Relaxed structures: R-3m Ti5Al2C3(0001) on Fm-3m Au(111)

12 cells of Ti5Al2C3(0001) on 13 of Au(111), with [10-10] along [3-41]; the film is strained by −1.1% and −1.1% in the plane and +0.7% along its normal. The learned potential PET-MAD placed the film on the substrate, for up to three pairs of terminations. DFT then relaxed up to 6 Å on each side of the interface, with the rest of the substrate held and the rest of the film rigid, and the same atoms of each slab alone.

The strained slab of R-3m Ti5Al2C3(0001) alone (24 Al, 36 C and 60 Ti atoms), relaxed in r2SCAN+rVV10:
120
Lattice="-2.9074 10.0714 0 -7.2684 -7.5535 0 0 0 28" pbc="T T F"
Al -5.374 -4.993 7.055
Al -7.555 -2.895 7.055
Al -4.647 -2.056 7.054
Al -1.74 -1.216 7.055
Al -6.828 0.042 7.055
Al -3.92 0.882 7.055
Al -1.013 1.721 7.054
Al -9.008 2.141 7.055
Al -6.101 2.98 7.055
Al -3.194 3.819 7.055
Al -5.374 5.918 7.055
Al -2.467 6.757 7.054
Ti -6.589 -6.251 9.289
Ti -5.862 -3.313 9.289
Ti -2.955 -2.474 9.289
Ti -8.043 -1.215 9.289
Ti -5.136 -0.376 9.289
Ti -2.228 0.464 9.289
Ti -7.316 1.722 9.289
Ti -4.409 2.562 9.289
Ti -1.502 3.401 9.289
Ti -6.589 4.66 9.289
Ti -3.682 5.499 9.289
Ti -2.955 8.437 9.289
C -7.075 -4.572 10.457
C -4.168 -3.732 10.457
C -6.348 -1.634 10.457
C -3.441 -0.795 10.457
C -0.534 0.044 10.457
C -8.529 0.464 10.457
C -5.622 1.303 10.457
C -2.714 2.143 10.457
C -7.802 3.401 10.457
C -4.895 4.241 10.457
C -1.987 5.08 10.457
C -4.168 7.178 10.457
Ti -5.377 -4.992 11.602
Ti -7.557 -2.894 11.602
Ti -4.65 -2.054 11.602
Ti -1.742 -1.215 11.602
Ti -6.83 0.044 11.602
Ti -3.923 0.883 11.602
Ti -1.015 1.722 11.602
Ti -9.011 2.142 11.602
Ti -6.103 2.981 11.602
Ti -3.196 3.821 11.602
Ti -5.376 5.919 11.602
Ti -2.469 6.758 11.602
Al -6.587 -6.25 13.877
Al -5.86 -3.312 13.877
Al -2.953 -2.473 13.877
Al -8.041 -1.214 13.877
Al -5.133 -0.375 13.877
Al -2.226 0.465 13.877
Al -7.314 1.724 13.877
Al -4.406 2.563 13.877
Al -1.499 3.402 13.877
Al -6.587 4.661 13.877
Al -3.679 5.5 13.877
Al -2.953 8.438 13.877
Ti -5.375 -4.989 16.17
Ti -7.556 -2.89 16.17
Ti -4.648 -2.051 16.17
Ti -1.741 -1.212 16.17
Ti -6.829 0.047 16.17
Ti -3.922 0.886 16.17
Ti -1.014 1.726 16.17
Ti -9.009 2.145 16.17
Ti -6.102 2.984 16.17
Ti -3.195 3.824 16.17
Ti -5.375 5.922 16.17
Ti -2.468 6.761 16.17
C -7.072 -4.57 17.259
C -4.164 -3.731 17.259
C -6.345 -1.633 17.259
C -3.437 -0.793 17.259
C -0.53 0.046 17.259
C -8.525 0.466 17.259
C -5.618 1.305 17.259
C -2.71 2.144 17.259
C -7.798 3.403 17.259
C -4.891 4.242 17.259
C -1.984 5.082 17.259
C -4.164 7.18 17.259
Ti -6.588 -6.247 18.549
Ti -5.861 -3.309 18.549
Ti -2.954 -2.47 18.549
Ti -8.041 -1.211 18.549
Ti -5.134 -0.372 18.549
Ti -2.227 0.468 18.549
Ti -7.315 1.727 18.549
Ti -4.407 2.566 18.549
Ti -1.5 3.405 18.549
Ti -6.588 4.664 18.549
Ti -3.68 5.503 18.549
Ti -2.954 8.441 18.549
C -5.375 -4.988 19.87
C -7.556 -2.89 19.87
C -4.649 -2.051 19.87
C -1.741 -1.211 19.87
C -6.829 0.048 19.87
C -3.922 0.887 19.87
C -1.014 1.726 19.87
C -9.01 2.146 19.87
C -6.102 2.985 19.87
C -3.195 3.824 19.87
C -5.375 5.923 19.87
C -2.468 6.762 19.87
Ti -7.072 -4.567 20.945
Ti -4.165 -3.728 20.945
Ti -6.345 -1.629 20.945
Ti -3.438 -0.79 20.945
Ti -0.53 0.049 20.945
Ti -8.526 0.469 20.945
Ti -5.618 1.308 20.945
Ti -2.711 2.147 20.945
Ti -7.799 3.406 20.945
Ti -4.891 4.246 20.945
Ti -1.984 5.085 20.945
Ti -4.165 7.183 20.945
